Relaxed structures: Fm-3m Pt(110) on P-4m2 AlInAs2(112) [zincblende (110)]

9 cells of Pt(110) on 2 of AlInAs2(112), with [1-1-4] along [11-1]; the film is strained by −0.4% and −0.8% in the plane and +1.2% along its normal. The learned potential PET-MAD placed the film on the substrate, for up to three pairs of terminations. DFT then relaxed up to 6 Å on each side of the interface, with the rest of the substrate held and the rest of the film rigid, and the same atoms of each slab alone.

The interface (Al22As44In22Pt81), relaxed in r2SCAN+rVV10:
169
Lattice="0 8.3105 0 -11.7091 0 0 0 0 48" pbc="T T F"
As -7.4 1.824 7.15
As -1.545 1.824 7.15
As -7.604 6.201 7.325
As -1.749 6.201 7.325
In -6.275 4.046 7.912
In -0.42 4.046 7.912
Al -6.288 8.14 7.957
Al -0.433 8.14 7.957
In -8.762 1.926 9.428
In -2.907 1.926 9.428
Al -8.781 6.101 9.481
Al -2.927 6.101 9.481
As -10.25 8.08 9.475
As -4.395 8.08 9.475
As -10.227 4.103 9.668
As -4.373 4.103 9.668
As -7.334 6.022 11.516
As -1.48 6.022 11.516
Al -5.867 4.028 11.646
Al -0.013 4.028 11.646
As -7.359 2.053 11.684
As -1.504 2.053 11.684
In -5.879 8.201 11.652
In -0.025 8.201 11.652
As -10.245 3.958 13.61
As -4.391 3.958 13.61
Al -8.782 1.97 13.699
Al -2.927 1.97 13.699
In -8.782 6.125 13.699
In -2.927 6.125 13.699
As -10.245 8.292 13.788
As -4.391 8.292 13.788
As -7.318 1.895 15.688
As -1.464 1.895 15.688
In -5.855 4.063 15.777
In 0 4.063 15.777
Al -5.855 8.218 15.777
Al 0 8.218 15.777
As -7.318 6.23 15.866
As -1.464 6.23 15.866
As -10.245 8.144 17.765
As -4.391 8.144 17.765
In -8.782 2.001 17.855
In -2.927 2.001 17.855
As -10.245 4.168 17.944
As -4.391 4.168 17.944
Al -8.782 6.156 17.855
Al -2.927 6.156 17.855
As -7.318 6.081 19.843
As -1.464 6.081 19.843
Al -5.855 4.093 19.932
Al 0 4.093 19.932
In -5.855 8.249 19.932
In 0 8.249 19.932
As -7.318 2.106 20.021
As -1.464 2.106 20.021
As -10.245 4.019 21.921
As -4.391 4.019 21.921
Al -8.782 2.031 22.01
Al -2.927 2.031 22.01
In -8.782 6.187 22.01
In -2.927 6.187 22.01
As -10.245 0.043 22.099
As -4.391 0.043 22.099
Al -0.065 8.281 24.014
Al -5.829 0.064 24.065
As -7.387 1.922 24.077
As -1.558 1.927 24.065
In -5.824 4.046 24.133
In -0.065 4.044 24.067
As -7.166 6.285 24.054
As -1.454 6.292 24.177
Al -8.863 5.967 25.73
As -10.351 7.87 25.952
As -4.464 0.173 26.124
As -10.158 3.914 26.092
Al -2.961 6.502 26.107
As -4.31 4.514 26.269
In -8.805 1.632 26.371
In -2.869 2.296 26.372
As -6.856 3.315 27.651
As -7.822 5.6 27.916
In -5.925 0.463 28.335
In -11.063 7.236 28.385
As -1.214 2.376 28.608
Al -10.149 3.56 28.567
As -2.212 6.272 28.569
Al -4.912 5.128 28.7
Pt -8.233 1.878 29.081
Pt -10.817 1.29 29.54
Pt -0.354 4.849 29.561
Pt -1.629 0.152 29.666
Pt -5.56 2.883 29.651
Pt -2.933 3.856 29.672
Pt -9.37 5.68 29.742
Pt -6.751 6.628 29.742
Pt -4.129 7.38 29.748
Pt -8.815 8.176 30.92
Pt -6.176 0.617 31.128
Pt -3.588 1.543 31.067
Pt -10.054 3.387 31.1
Pt -7.453 4.253 31.147
Pt -0.986 2.461 31.198
Pt -4.836 5.158 31.223
Pt -11.335 7.101 31.157
Pt -2.211 6.151 31.261
Pt -10.699 1.08 32.522
Pt -8.123 1.993 32.48
Pt -5.515 2.889 32.541
Pt -9.4 5.708 32.519
Pt -6.843 6.638 32.527
Pt -1.614 0.16 32.578
Pt -2.896 3.825 32.602
Pt -0.273 4.756 32.576
Pt -4.231 7.546 32.581
Pt -6.182 0.615 33.934
Pt -3.573 1.53 33.943
Pt -0.943 2.445 33.95
Pt -10.05 3.37 33.936
Pt -7.47 4.304 33.935
Pt -11.342 7.072 33.946
Pt -8.768 8.013 33.902
Pt -4.872 5.219 33.97
Pt -2.255 6.158 33.966
Pt -1.607 0.147 35.351
Pt -10.714 1.07 35.351
Pt -8.112 1.994 35.351
Pt -5.51 2.917 35.351
Pt -2.908 3.841 35.351
Pt -0.306 4.764 35.351
Pt -9.413 5.687 35.351
Pt -6.811 6.611 35.351
Pt -4.209 7.534 35.351
Pt -6.162 0.609 36.73
Pt -3.56 1.533 36.73
Pt -0.958 2.456 36.73
Pt -10.065 3.379 36.73
Pt -7.463 4.303 36.73
Pt -4.861 5.226 36.73
Pt -2.259 6.15 36.73
Pt -11.366 7.073 36.73
Pt -8.764 7.996 36.73
Pt -1.611 0.149 38.134
Pt -10.718 1.073 38.134
Pt -8.116 1.996 38.134
Pt -5.514 2.919 38.134
Pt -2.912 3.843 38.134
Pt -0.31 4.766 38.134
Pt -9.417 5.689 38.134
Pt -6.815 6.613 38.134
Pt -4.213 7.536 38.134
Pt -6.167 0.612 39.633
Pt -3.565 1.535 39.633
Pt -0.963 2.459 39.633
Pt -10.07 3.382 39.633
Pt -7.468 4.306 39.633
Pt -4.866 5.229 39.633
Pt -2.264 6.152 39.633
Pt -11.371 7.076 39.633
Pt -8.769 7.999 39.633
Pt -1.617 0.15 40.838
Pt -10.724 1.073 40.838
Pt -8.122 1.997 40.838
Pt -5.52 2.92 40.838
Pt -2.918 3.843 40.838
Pt -0.316 4.767 40.838
Pt -9.423 5.69 40.838
Pt -6.821 6.614 40.838
Pt -4.219 7.537 40.838

The strained slab of Fm-3m Pt(110) alone (Pt81), relaxed in r2SCAN+rVV10:
81
Lattice="0 8.3105 0 -11.7091 0 0 0 0 24" pbc="T T F"
Pt -1.605 0.139 6.552
Pt -10.711 1.062 6.552
Pt -8.109 1.986 6.552
Pt -5.507 2.909 6.552
Pt -2.905 3.832 6.552
Pt -0.304 4.756 6.552
Pt -9.41 5.679 6.552
Pt -6.808 6.603 6.552
Pt -4.207 7.526 6.552
Pt -6.159 0.6 7.742
Pt -3.557 1.524 7.742
Pt -0.955 2.447 7.742
Pt -10.062 3.371 7.742
Pt -7.46 4.294 7.742
Pt -4.858 5.217 7.742
Pt -2.256 6.141 7.742
Pt -11.363 7.064 7.741
Pt -8.761 7.987 7.742
Pt -1.607 0.137 9.246
Pt -10.715 1.061 9.246
Pt -8.113 1.984 9.246
Pt -5.511 2.908 9.246
Pt -2.909 3.831 9.246
Pt -0.306 4.754 9.246
Pt -9.414 5.678 9.246
Pt -6.812 6.601 9.246
Pt -4.21 7.524 9.246
Pt -6.162 0.599 10.598
Pt -3.56 1.522 10.598
Pt -0.958 2.446 10.598
Pt -10.065 3.369 10.598
Pt -7.463 4.292 10.598
Pt -4.861 5.216 10.598
Pt -2.259 6.139 10.598
Pt -11.366 7.063 10.598
Pt -8.764 7.986 10.598
Pt -1.608 0.137 12.007
Pt -10.715 1.061 12.007
Pt -8.113 1.984 12.007
Pt -5.511 2.907 12.007
Pt -2.909 3.831 12.007
Pt -0.307 4.754 12.007
Pt -9.414 5.678 12.007
Pt -6.812 6.601 12.007
Pt -4.21 7.524 12.007
Pt -6.163 0.599 13.386
Pt -3.561 1.523 13.386
Pt -0.959 2.446 13.386
Pt -10.066 3.37 13.386
Pt -7.464 4.293 13.386
Pt -4.862 5.216 13.386
Pt -2.26 6.14 13.386
Pt -11.367 7.063 13.386
Pt -8.765 7.987 13.386
Pt -1.612 0.139 14.789
Pt -10.719 1.063 14.789
Pt -8.117 1.986 14.789
Pt -5.515 2.909 14.789
Pt -2.913 3.833 14.789
Pt -0.311 4.756 14.789
Pt -9.418 5.68 14.789
Pt -6.816 6.603 14.789
Pt -4.214 7.527 14.789
Pt -6.168 0.602 16.289
Pt -3.566 1.526 16.289
Pt -0.964 2.449 16.289
Pt -10.071 3.372 16.289
Pt -7.469 4.296 16.289
Pt -4.867 5.219 16.289
Pt -2.265 6.143 16.289
Pt -11.372 7.066 16.289
Pt -8.77 7.989 16.289
Pt -1.618 0.14 17.493
Pt -10.725 1.064 17.493
Pt -8.123 1.987 17.493
Pt -5.521 2.91 17.493
Pt -2.919 3.834 17.493
Pt -0.317 4.757 17.493
Pt -9.424 5.68 17.493
Pt -6.822 6.604 17.493
Pt -4.22 7.527 17.493
